Relaxed crystal structures

MgCN2 (I-42d), relaxed in r2SCAN+rVV10:
{"group": "I-42d", "cell": {"a": 8.753, "c": 5.62}, "sites": [["Mg", "8d", 0.9501, 0.25, 0.125], ["C", "8d", 0.4369, 0.25, 0.125], ["N", "16e", 0.4343, 0.3058, 0.3243]]}

Si2N3H (P63/m), relaxed in r2SCAN+rVV10:
{"group": "P6_3/m", "cell": {"a": 13.283, "c": 2.901}, "sites": [["Si", "6h", 0.6476, 0.1239, 0.25], ["Si", "6h", 0.6867, 0.5462, 0.75], ["N", "6h", 0.7894, 0.2393, 0.25], ["N", "6h", 0.5517, 0.4209, 0.75], ["N", "6h", -0.0002, 0.6575, 0.25], ["H", "6h", 0.986, 0.7256, 0.25]]}

MgCN2 (C2/m), relaxed in r2SCAN+rVV10:
{"group": "C2/m", "cell": {"a": 17.155, "b": 13.165, "c": 6.126, "beta": 96.86}, "sites": [["Mg", "4g", 0, 0.2496, 0], ["Mg", "2b", 0, 0.5, 0], ["Mg", "4i", 0.2447, 0, 0.5053], ["Mg", "4f", 0.25, 0.25, 0.5], ["Mg", "8j", 0.131, 0.1374, 0.7666], ["Mg", "8j", 0.1259, 0.378, 0.7466], ["C", "4h", 0, 0.2503, 0.5], ["C", "2d", 0, 0.5, 0.5], ["C", "4i", 0.2438, 0, 0.0061], ["C", "4e", 0.25, 0.25, 0], ["C", "8j", 0.1255, 0.1308, 0.2582], ["C", "8j", 0.126, 0.3773, 0.246], ["N", "8j", 0.0416, 0.2505, 0.6765], ["N", "4i", 0.0419, 0.5, 0.6759], ["N", "4i", 0.2869, 0, 0.1792], ["N", "4i", 0.2007, 0, 0.8305], ["N", "8j", 0.2872, 0.2418, 0.1815], ["N", "8j", 0.1615, 0.1233, 0.4452], ["N", "8j", 0.0916, 0.1401, 0.0748], ["N", "8j", 0.1674, 0.3767, 0.4234], ["N", "8j", 0.0848, 0.3779, 0.069]]}

MgCN2 (Cmcm), no spin, relaxed in r2SCAN+rVV10:
{"group": "Cmcm", "cell": {"a": 3.203, "b": 9.61, "c": 31.825}, "sites": [["Mg", "4a", 0, 0, 0], ["Mg", "8f", 0, 0.4427, 0.0867], ["Mg", "8f", 0, 0.897, 0.1733], ["C", "8f", 0, 0.7212, 0.0434], ["C", "8f", 0, 0.1645, 0.1304], ["C", "4c", 0, 0.4496, 0.25], ["N", "8f", 0, 0.5965, 0.0358], ["N", "8f", 0, 0.8459, 0.051], ["N", "8f", 0, 0.0397, 0.1224], ["N", "8f", 0, 0.2886, 0.1381], ["N", "8f", 0, 0.4487, 0.2116]]}

MgCN2 (Cmcm), relaxed in r2SCAN+rVV10:
{"group": "Cmcm", "cell": {"a": 3.213, "b": 9.6, "c": 42.844}, "sites": [["Mg", "4a", 0, 0, 0], ["Mg", "8f", 0, 0.4426, 0.0644], ["Mg", "8f", 0, 0.8858, 0.1288], ["Mg", "8f", 0, 0.3403, 0.1931], ["C", "8f", 0, 0.7213, 0.0322], ["C", "8f", 0, 0.1641, 0.0966], ["C", "8f", 0, 0.6078, 0.1612], ["C", "4c", 0, 0.893, 0.25], ["N", "8f", 0, 0.5964, 0.0266], ["N", "8f", 0, 0.8461, 0.0378], ["N", "8f", 0, 0.0393, 0.091], ["N", "8f", 0, 0.2889, 0.1023], ["N", "8f", 0, 0.4829, 0.1553], ["N", "8f", 0, 0.7321, 0.167], ["N", "8f", 0, 0.8921, 0.2215]]}

MgCN2 (R-3m), no spin, relaxed in r2SCAN+rVV10:
{"group": "R-3m", "cell": {"a": 3.242, "c": 14.101}, "sites": [["Mg", "3a", 0, 0, 0], ["C", "3b", 0, 0, 0.5], ["N", "6c", 0, 0, 0.4133]]}

Mg3Be2(CN2)5 (C2/m), relaxed in r2SCAN:
{"group": "C2/m", "cell": {"a": 9.313, "b": 3.195, "c": 15.778, "beta": 93.09}, "sites": [["Mg", "2a", 0, 0, 0], ["Mg", "4i", 0.4763, 0, 0.1794], ["Be", "4i", 0.9379, 0, 0.3307], ["C", "4i", 0.7391, 0, 0.0899], ["C", "4i", 0.2086, 0, 0.2724], ["C", "2c", 0, 0, 0.5], ["N", "4i", 0.611, 0, 0.0692], ["N", "4i", 0.8672, 0, 0.1103], ["N", "4i", 0.0789, 0, 0.2541], ["N", "4i", 0.339, 0, 0.2871], ["N", "4i", 0.9777, 0, 0.4241]]}

MgBe2(CN2)3 (P-3c1), relaxed in r2SCAN:
{"group": "P-3c1", "cell": {"a": 5.744, "c": 9.563}, "sites": [["Mg", "2b", 0, 0, 0], ["Be", "4d", "1/3", "2/3", 0.1083], ["C", "6f", 0.3085, 0, 0.25], ["N", "12g", 0.2601, 0.9067, 0.1317]]}

Mg7Be2(CN2)9 (P-3), no spin, relaxed in r2SCAN+rVV10:
{"group": "P-3", "cell": {"a": 5.604, "c": 14.174}, "sites": [["Mg", "1a", 0, 0, 0], ["Mg", "6g", 0.6675, 0.0022, 0.334], ["Be", "2d", "1/3", "2/3", 0.057], ["C", "6g", 0.3156, 0.9762, 0.1686], ["C", "1b", 0, 0, 0.5], ["C", "2d", "1/3", "2/3", 0.4983], ["N", "6g", 0.2912, 0.9339, 0.0834], ["N", "6g", 0.335, 0.0064, 0.2542], ["N", "2c", 0, 0, 0.4138], ["N", "2d", "1/3", "2/3", 0.412], ["N", "2d", "1/3", "2/3", 0.5845]]}

MgAl2(CN2)4 (R-3m), relaxed in r2SCAN+rVV10:
{"group": "R-3m", "cell": {"a": 6.339, "c": 14.694}, "sites": [["Mg", "3a", 0, 0, 0], ["Al", "6c", 0, 0, 0.2995], ["C", "3b", 0, 0, 0.5], ["C", "9d", 0.5, 0, 0.5], ["N", "6c", 0, 0, 0.4182], ["N", "18h", 0.8247, 0.1753, 0.0837]]}
